Relaxed structures: Fm-3m ScN(100) on Immm Na2PtO2(010)

3 cells of ScN(100) on 1 of Na2PtO2(010), with [011] along [100]; the film is strained by −1.5% and −2.1% in the plane and +1.1% along its normal. The learned potential PET-MAD placed the film on the substrate, for up to three pairs of terminations. DFT then relaxed up to 6 Å on each side of the interface, with the rest of the substrate held and the rest of the film rigid, and the same atoms of each slab alone.

The interface (30 N, 16 Na, 16 O, 8 Pt and 30 Sc atoms), relaxed in r2SCAN+rVV10:
100
Lattice="3.1359 0 0 0 9.351 0 0 0 51.84" pbc="T T F"
O 0 3.378 6.644
O 3.135 5.975 6.638
Na 1.568 1.813 6.658
Pt 1.566 4.676 6.68
Na 1.57 7.54 6.662
Pt 3.134 9.349 8.839
O 1.565 1.315 8.883
Na 3.132 3.062 8.917
Na 0.001 6.29 8.917
O 1.566 8.034 8.883
Na 1.568 1.646 11.172
O 0 3.351 11.172
Pt 1.568 4.676 11.172
O 0 6 11.172
Na 1.568 7.705 11.172
Pt 0 0 13.441
O 1.568 1.325 13.441
Na 0 3.03 13.441
Na 0 6.321 13.441
O 1.568 8.026 13.441
Na 1.568 1.646 15.711
O 0 3.351 15.711
Pt 1.568 4.676 15.711
O 0 6 15.711
Na 1.568 7.705 15.711
Pt 0.004 0.005 17.961
O 1.572 1.324 17.975
Na 0.004 3.023 17.975
Na 0.004 6.338 17.977
O 1.572 8.038 17.971
O 0.007 3.371 20.243
O 0.007 6.006 20.247
Na 1.575 1.591 20.258
Pt 1.575 4.688 20.275
Na 1.575 7.786 20.256
Pt 0.009 0.018 22.485
Na 0.009 3.011 22.465
Na 0.009 6.376 22.467
O 1.577 1.356 22.582
O 1.577 8.03 22.581
Sc 1.578 1.554 24.887
N 0.01 3.151 24.906
N 0.01 6.24 24.907
Sc 1.578 7.837 24.887
N 0.01 0.02 25.084
Sc 1.578 4.696 25.072
Sc 0.01 0.02 27.199
N 1.578 1.594 27.214
Sc 0.01 3.106 27.218
N 1.578 4.696 27.183
Sc 0.01 6.285 27.218
N 1.578 7.798 27.215
N 0.01 0.02 29.487
Sc 1.578 1.573 29.473
N 0.01 3.143 29.463
Sc 1.578 4.696 29.476
N 0.01 6.249 29.463
Sc 1.578 7.819 29.473
Sc 0.01 0.02 31.734
N 1.578 1.579 31.734
Sc 0.01 3.137 31.734
N 1.578 4.696 31.734
Sc 0.01 6.254 31.734
N 1.578 7.813 31.734
N 0.01 0.02 34.009
Sc 1.578 1.579 34.009
N 0.01 3.137 34.009
Sc 1.578 4.696 34.009
N 0.01 6.254 34.009
Sc 1.578 7.813 34.009
Sc 0.01 0.02 36.285
N 1.578 1.579 36.285
Sc 0.01 3.137 36.285
N 1.578 4.696 36.285
Sc 0.01 6.254 36.285
N 1.578 7.813 36.285
N 0.01 0.02 38.561
Sc 1.578 1.579 38.561
N 0.01 3.137 38.561
Sc 1.578 4.696 38.561
N 0.01 6.254 38.561
Sc 1.578 7.813 38.561
Sc 0.01 0.02 40.837
N 1.578 1.579 40.837
Sc 0.01 3.137 40.837
N 1.578 4.696 40.837
Sc 0.01 6.254 40.837
N 1.578 7.813 40.837
N 0.009 0.019 43.086
Sc 1.579 1.578 43.07
N 0.009 3.136 43.086
Sc 1.579 4.695 43.07
N 0.009 6.253 43.086
Sc 1.579 7.812 43.07
Sc 0.01 0.018 45.268
N 1.578 1.578 45.292
Sc 0.01 3.135 45.268
N 1.578 4.695 45.292
Sc 0.01 6.252 45.268
N 1.578 7.812 45.292

The strained slab of Fm-3m ScN(100) alone (30 N and 30 Sc atoms), relaxed in r2SCAN+rVV10:
60
Lattice="3.1359 0 0 0 9.351 0 0 0 33.6" pbc="T T F"
N 0.011 0.025 6.633
Sc 1.579 1.583 6.636
N 0.011 3.142 6.633
Sc 1.579 4.7 6.636
N 0.011 6.259 6.633
Sc 1.579 7.817 6.636
Sc 0.011 0.025 8.845
N 1.579 1.584 8.838
Sc 0.011 3.142 8.845
N 1.579 4.701 8.838
Sc 0.011 6.259 8.845
N 1.579 7.818 8.838
N 0.011 0.025 11.108
Sc 1.579 1.583 11.109
N 0.011 3.142 11.108
Sc 1.579 4.7 11.109
N 0.011 6.259 11.108
Sc 1.579 7.817 11.109
Sc 0.011 0.025 13.366
N 1.579 1.584 13.366
Sc 0.011 3.142 13.366
N 1.579 4.701 13.366
Sc 0.011 6.259 13.366
N 1.579 7.818 13.366
N 0.011 0.025 15.642
Sc 1.579 1.584 15.642
N 0.011 3.142 15.642
Sc 1.579 4.701 15.642
N 0.011 6.259 15.642
Sc 1.579 7.818 15.642
Sc 0.011 0.025 17.918
N 1.579 1.584 17.918
Sc 0.011 3.142 17.918
N 1.579 4.701 17.918
Sc 0.011 6.259 17.918
N 1.579 7.818 17.918
N 0.011 0.025 20.194
Sc 1.579 1.584 20.194
N 0.011 3.142 20.194
Sc 1.579 4.701 20.194
N 0.011 6.259 20.194
Sc 1.579 7.818 20.194
Sc 0.011 0.025 22.469
N 1.579 1.584 22.469
Sc 0.011 3.142 22.469
N 1.579 4.701 22.469
Sc 0.011 6.259 22.469
N 1.579 7.818 22.469
N 0.01 0.024 24.719
Sc 1.58 1.583 24.703
N 0.01 3.141 24.719
Sc 1.58 4.7 24.703
N 0.01 6.258 24.719
Sc 1.58 7.817 24.703
Sc 0.011 0.023 26.901
N 1.579 1.583 26.924
Sc 0.011 3.14 26.901
N 1.579 4.7 26.924
Sc 0.011 6.257 26.901
N 1.579 7.817 26.924
